Relaxed structures from a DFT study of InCl3 adsorbed on bare NiSi(010), in the setting Pnma, whose b is the shortest axis

They can include metastable forms and reference structures, such as a clean host or a free molecule. Learned potentials proposed many of the starting structures, and made any amorphous part.

A slab (Cl3InNi40Si40), relaxed in r2SCAN+rVV10 with the first 32 atoms held:
84
Lattice="10.1792 0 0 0 11.0949 0 0 0 28" pbc="T T F"
Si 4.181 0.468 5
Si 9.271 0.468 5
Si 1.636 2.305 5
Si 6.726 2.305 5
Ni 5.048 3.819 5
Ni 10.138 3.819 5
Ni 2.503 4.502 5
Ni 7.593 4.502 5
Si 4.181 6.016 5
Si 9.271 6.016 5
Si 1.636 7.853 5
Si 6.726 7.853 5
Ni 5.048 9.367 5
Ni 10.138 9.367 5
Ni 2.503 10.049 5
Ni 7.593 10.049 5
Ni 2.586 1.046 6.674
Ni 7.676 1.046 6.674
Ni 0.041 1.728 6.674
Ni 5.131 1.728 6.674
Si 3.453 3.242 6.674
Si 8.543 3.242 6.674
Si 0.908 5.079 6.674
Si 5.998 5.079 6.674
Ni 2.586 6.593 6.674
Ni 7.676 6.593 6.674
Ni 0.041 7.276 6.674
Ni 5.131 7.276 6.674
Si 3.453 8.79 6.674
Si 8.543 8.79 6.674
Si 0.908 10.627 6.674
Si 5.998 10.627 6.674
Si 4.173 5.816 8.166
Si 9.267 5.82 8.167
Si 1.632 8.059 8.174
Si 6.707 8.05 8.174
Si 4.155 0.571 8.403
Si 9.269 0.579 8.418
Si 1.636 2.173 8.442
Si 6.726 2.198 8.416
Ni 5.028 3.706 8.377
Ni 10.126 3.701 8.373
Ni 2.467 4.37 8.382
Ni 7.556 4.384 8.371
Ni 4.989 9.491 8.393
Ni 10.109 9.5 8.401
Ni 2.474 10.167 8.383
Ni 7.58 10.162 8.369
Ni 2.571 6.615 9.552
Ni 7.665 6.612 9.564
Ni 0.035 7.252 9.561
Ni 5.091 7.26 9.555
Si 0.865 5.169 9.892
Si 5.949 5.187 9.888
Si 8.508 8.692 9.881
Si 3.365 8.728 9.967
Ni 7.658 1.107 10.246
Ni 0.031 1.655 10.232
Ni 5.1 1.671 10.178
Si 3.492 3.304 10.207
Si 8.651 3.322 10.189
Si 6.058 10.562 10.177
Ni 2.571 1.098 10.307
Si 1.004 10.519 10.272
Ni 5.046 8.885 11.446
Si 6.676 2.805 11.523
Ni 2.468 4.994 11.485
Ni 7.569 4.967 11.459
Si 1.684 7.383 11.514
Ni 10.081 8.891 11.477
Si 1.569 2.825 11.646
Ni 4.979 4.237 11.604
Ni 10.065 4.289 11.648
Si 4.266 6.468 11.556
Si 9.33 6.497 11.571
Si 6.805 7.396 11.557
Ni 7.52 9.62 11.592
Si 9.184 0.032 11.667
Si 4.222 11.074 11.676
Ni 2.455 9.604 11.829
Cl 4.836 0.732 13.623
In 2.004 1.104 13.61
Cl 9.316 0.7 13.713
Cl 2.067 9.774 14.135

A slab (Cl3InNi40Si40), relaxed in rev-vdW-DF2 with the first 32 atoms held:
84
Lattice="10.2708 0 0 0 11.1947 0 0 0 28.252" pbc="T T F"
Si 4.219 0.472 5.045
Si 9.354 0.472 5.045
Si 1.651 2.326 5.045
Si 6.787 2.326 5.045
Ni 5.093 3.853 5.045
Ni 10.229 3.853 5.045
Ni 2.526 4.543 5.045
Ni 7.661 4.543 5.045
Si 4.219 6.07 5.045
Si 9.354 6.07 5.045
Si 1.651 7.924 5.045
Si 6.787 7.924 5.045
Ni 5.093 9.451 5.045
Ni 10.229 9.451 5.045
Ni 2.526 10.139 5.045
Ni 7.661 10.139 5.045
Ni 2.609 1.055 6.734
Ni 7.745 1.055 6.734
Ni 0.041 1.744 6.734
Ni 5.177 1.744 6.734
Si 3.484 3.271 6.734
Si 8.62 3.271 6.734
Si 0.916 5.125 6.734
Si 6.052 5.125 6.734
Ni 2.609 6.652 6.734
Ni 7.745 6.652 6.734
Ni 0.041 7.341 6.734
Ni 5.177 7.341 6.734
Si 3.484 8.869 6.734
Si 8.62 8.869 6.734
Si 0.916 10.723 6.734
Si 6.052 10.723 6.734
Si 4.205 5.891 8.25
Si 9.346 5.894 8.258
Si 1.635 8.107 8.261
Si 6.759 8.106 8.264
Ni 10.213 3.749 8.427
Ni 5.07 3.754 8.447
Ni 2.49 4.426 8.421
Ni 7.629 4.429 8.441
Ni 2.495 10.242 8.438
Ni 7.643 10.243 8.445
Si 4.173 0.575 8.476
Si 9.338 0.576 8.49
Si 1.635 2.205 8.512
Si 6.767 2.222 8.486
Ni 5.034 9.576 8.464
Ni 10.203 9.578 8.471
Ni 2.595 6.671 9.665
Ni 7.738 6.676 9.684
Ni 0.043 7.301 9.7
Ni 5.136 7.324 9.675
Si 0.904 5.179 9.979
Si 6.018 5.228 9.971
Si 8.611 8.776 9.969
Si 3.405 8.817 10.052
Ni 5.131 1.704 10.249
Ni 7.717 1.103 10.316
Ni 0.031 1.679 10.301
Si 3.496 3.349 10.269
Si 8.719 3.34 10.258
Si 1.02 10.623 10.347
Si 6.076 10.674 10.268
Ni 2.595 1.117 10.368
Si 6.728 2.793 11.631
Ni 2.491 5.01 11.618
Ni 7.638 4.977 11.57
Si 1.71 7.472 11.635
Ni 5.09 8.993 11.568
Ni 10.175 9.005 11.598
Ni 5.023 4.24 11.676
Ni 10.188 4.237 11.716
Si 4.322 6.482 11.683
Si 9.45 6.463 11.706
Si 6.895 7.519 11.685
Ni 7.596 9.755 11.658
Si 4.196 0.025 11.794
Si 9.275 0.075 11.773
Si 1.618 2.752 11.809
Ni 2.466 9.694 11.916
Cl 4.857 0.799 13.706
Cl 9.317 0.808 13.799
Cl 2.005 9.979 14.132
In 1.981 1.447 14.42

A slab (Cl3InNi40Si40), relaxed in vdW-DF2 with the first 32 atoms held:
84
Lattice="10.5823 0 0 0 11.5342 0 0 0 29.1088" pbc="T T F"
Si 4.347 0.486 5.198
Si 9.638 0.486 5.198
Si 1.701 2.396 5.198
Si 6.992 2.396 5.198
Ni 5.248 3.97 5.198
Ni 10.54 3.97 5.198
Ni 2.602 4.68 5.198
Ni 7.894 4.68 5.198
Si 4.347 6.254 5.198
Si 9.638 6.254 5.198
Si 1.701 8.164 5.198
Si 6.992 8.164 5.198
Ni 5.248 9.738 5.198
Ni 10.54 9.738 5.198
Ni 2.602 10.447 5.198
Ni 7.894 10.447 5.198
Ni 2.688 1.087 6.938
Ni 7.98 1.087 6.938
Ni 0.043 1.796 6.938
Ni 5.334 1.796 6.938
Si 3.59 3.37 6.938
Si 8.881 3.37 6.938
Si 0.944 5.28 6.938
Si 6.236 5.28 6.938
Ni 2.688 6.854 6.938
Ni 7.98 6.854 6.938
Ni 0.043 7.564 6.938
Ni 5.334 7.564 6.938
Si 3.59 9.138 6.938
Si 8.881 9.138 6.938
Si 0.944 11.048 6.938
Si 6.236 11.048 6.938
Ni 10.548 3.957 8.643
Si 4.317 6.194 8.602
Si 9.606 6.178 8.584
Si 1.676 8.237 8.603
Si 6.944 8.231 8.612
Ni 2.602 10.452 8.649
Si 4.295 0.497 8.655
Si 9.627 0.499 8.675
Si 1.677 2.369 8.696
Si 6.967 2.388 8.666
Ni 5.254 3.975 8.664
Ni 2.604 4.621 8.652
Ni 7.897 4.619 8.678
Ni 5.229 9.809 8.707
Ni 10.552 9.81 8.71
Ni 7.907 10.458 8.655
Ni 2.65 6.891 10.239
Ni 0.006 7.505 10.233
Si 0.961 5.321 10.327
Si 6.235 5.372 10.331
Ni 7.957 6.892 10.258
Ni 5.271 7.529 10.275
Si 8.877 9.051 10.306
Ni 5.291 1.755 10.399
Si 3.587 3.346 10.437
Si 8.985 3.328 10.426
Si 3.514 9.099 10.406
Si 6.258 11.126 10.423
Ni 7.977 1.139 10.462
Ni 2.695 1.157 10.525
Ni 0.055 1.704 10.495
Si 1.087 11.046 10.509
Ni 7.908 4.766 11.837
Ni 5.243 9.66 11.798
Ni 10.48 9.664 11.834
Si 6.968 2.663 11.921
Ni 5.218 4.094 11.876
Ni 10.548 4.092 11.934
Ni 2.577 4.77 11.901
Ni 7.84 10.3 11.864
Si 4.349 6.236 12.035
Si 1.597 8.062 12.002
Si 6.97 8.151 12.034
Si 4.32 0.235 12.106
Si 9.545 0.28 12.103
Si 9.68 6.244 12.054
Si 1.702 2.607 12.156
Ni 2.547 10.212 12.201
Cl 4.893 1.092 14.057
Cl 9.456 1.066 14.149
Cl 2.03 10.535 14.5
In 1.929 1.689 15.192

A slab (Cl3InNi40Si40), relaxed in rev-vdW-DF2 with the first 32 atoms held:
84
Lattice="10.2708 0 0 0 11.1947 0 0 0 28.252" pbc="T T F"
Si 4.219 0.472 5.045
Si 9.354 0.472 5.045
Si 1.651 2.326 5.045
Si 6.787 2.326 5.045
Ni 5.093 3.853 5.045
Ni 10.229 3.853 5.045
Ni 2.526 4.543 5.045
Ni 7.661 4.543 5.045
Si 4.219 6.07 5.045
Si 9.354 6.07 5.045
Si 1.651 7.924 5.045
Si 6.787 7.924 5.045
Ni 5.093 9.451 5.045
Ni 10.229 9.451 5.045
Ni 2.526 10.139 5.045
Ni 7.661 10.139 5.045
Ni 2.609 1.055 6.734
Ni 7.745 1.055 6.734
Ni 0.041 1.744 6.734
Ni 5.177 1.744 6.734
Si 3.484 3.271 6.734
Si 8.62 3.271 6.734
Si 0.916 5.125 6.734
Si 6.052 5.125 6.734
Ni 2.609 6.652 6.734
Ni 7.745 6.652 6.734
Ni 0.041 7.341 6.734
Ni 5.177 7.341 6.734
Si 3.484 8.869 6.734
Si 8.62 8.869 6.734
Si 0.916 10.723 6.734
Si 6.052 10.723 6.734
Si 9.338 5.869 8.242
Si 6.758 8.121 8.244
Si 4.203 5.891 8.253
Si 1.641 8.106 8.255
Ni 2.486 4.429 8.425
Ni 10.191 9.571 8.437
Ni 2.505 10.249 8.45
Si 4.189 0.606 8.511
Si 9.318 0.583 8.484
Si 1.628 2.216 8.494
Si 6.762 2.197 8.515
Ni 5.072 3.741 8.451
Ni 10.201 3.74 8.45
Ni 7.62 4.403 8.455
Ni 5.051 9.594 8.464
Ni 7.628 10.259 8.479
Ni 7.729 6.674 9.632
Ni 2.599 6.674 9.685
Ni 0.033 7.299 9.651
Ni 5.164 7.322 9.68
Si 0.892 5.201 9.975
Si 6.021 5.215 9.965
Si 3.459 8.784 9.978
Si 8.603 8.766 9.953
Ni 2.559 1.12 10.341
Ni 10.263 1.699 10.281
Si 8.639 3.337 10.304
Si 3.539 3.356 10.262
Si 0.934 10.665 10.266
Si 6.067 10.699 10.302
Ni 7.719 1.116 10.382
Ni 5.147 1.705 10.366
Ni 2.498 5 11.595
Ni 7.614 5.044 11.574
Si 6.883 7.54 11.614
Ni 5.067 9.033 11.581
Ni 10.185 8.963 11.562
Si 1.582 2.796 11.691
Ni 5.019 4.278 11.69
Ni 10.157 4.255 11.698
Si 4.316 6.504 11.704
Si 9.45 6.493 11.669
Si 1.738 7.497 11.688
Ni 2.43 9.733 11.675
Ni 7.62 9.79 11.68
Si 9.361 0.036 11.825
Si 4.087 0.073 11.79
Si 6.724 2.797 11.813
Cl 10.091 0.612 13.753
Cl 4.17 0.656 13.867
Cl 7.127 2.362 13.877
In 6.897 10.494 14.075

A slab (Cl3InNi40Si40), relaxed in vdW-DF2 with the first 32 atoms held:
84
Lattice="10.5823 0 0 0 11.5342 0 0 0 29.1088" pbc="T T F"
Si 4.347 0.486 5.198
Si 9.638 0.486 5.198
Si 1.701 2.396 5.198
Si 6.992 2.396 5.198
Ni 5.248 3.97 5.198
Ni 10.54 3.97 5.198
Ni 2.602 4.68 5.198
Ni 7.894 4.68 5.198
Si 4.347 6.254 5.198
Si 9.638 6.254 5.198
Si 1.701 8.164 5.198
Si 6.992 8.164 5.198
Ni 5.248 9.738 5.198
Ni 10.54 9.738 5.198
Ni 2.602 10.447 5.198
Ni 7.894 10.447 5.198
Ni 2.688 1.087 6.938
Ni 7.98 1.087 6.938
Ni 0.043 1.796 6.938
Ni 5.334 1.796 6.938
Si 3.59 3.37 6.938
Si 8.881 3.37 6.938
Si 0.944 5.28 6.938
Si 6.236 5.28 6.938
Ni 2.688 6.854 6.938
Ni 7.98 6.854 6.938
Ni 0.043 7.564 6.938
Ni 5.334 7.564 6.938
Si 3.59 9.138 6.938
Si 8.881 9.138 6.938
Si 0.944 11.048 6.938
Si 6.236 11.048 6.938
Si 4.318 6.189 8.593
Si 9.607 6.166 8.586
Si 1.674 8.237 8.596
Si 6.952 8.241 8.586
Si 4.324 0.527 8.706
Si 9.597 0.507 8.666
Si 1.679 2.377 8.679
Si 6.961 2.357 8.71
Ni 5.257 3.954 8.664
Ni 10.545 3.953 8.652
Ni 2.603 4.62 8.654
Ni 7.892 4.599 8.694
Ni 5.247 9.821 8.695
Ni 10.537 9.804 8.681
Ni 2.615 10.463 8.66
Ni 7.897 10.466 8.679
Ni 2.661 6.888 10.235
Ni 7.947 6.891 10.21
Ni 0.014 7.5 10.217
Si 0.949 5.347 10.316
Si 6.208 5.374 10.305
Ni 5.3 7.535 10.251
Si 8.866 9.038 10.308
Si 3.578 9.053 10.316
Ni 0.01 1.739 10.444
Si 3.637 3.343 10.417
Si 0.968 11.107 10.432
Si 6.289 11.113 10.447
Ni 2.665 1.154 10.507
Si 8.918 3.327 10.459
Ni 7.968 1.167 10.583
Ni 5.314 1.729 10.583
Ni 7.862 4.81 11.796
Ni 10.523 9.601 11.778
Ni 5.223 9.681 11.822
Ni 10.512 4.121 11.908
Ni 5.186 4.157 11.895
Ni 2.596 4.779 11.86
Ni 2.525 10.261 11.878
Ni 7.866 10.312 11.935
Si 1.663 2.667 12.008
Si 9.639 6.276 12.025
Si 6.977 8.151 11.989
Si 9.656 0.208 12.121
Si 4.212 0.252 12.135
Si 6.933 2.7 12.132
Si 4.341 6.306 12.092
Si 1.683 8.094 12.06
Cl 10.315 0.805 14.116
Cl 4.114 0.802 14.244
Cl 7.2 2.31 14.273
In 7.153 10.758 14.616
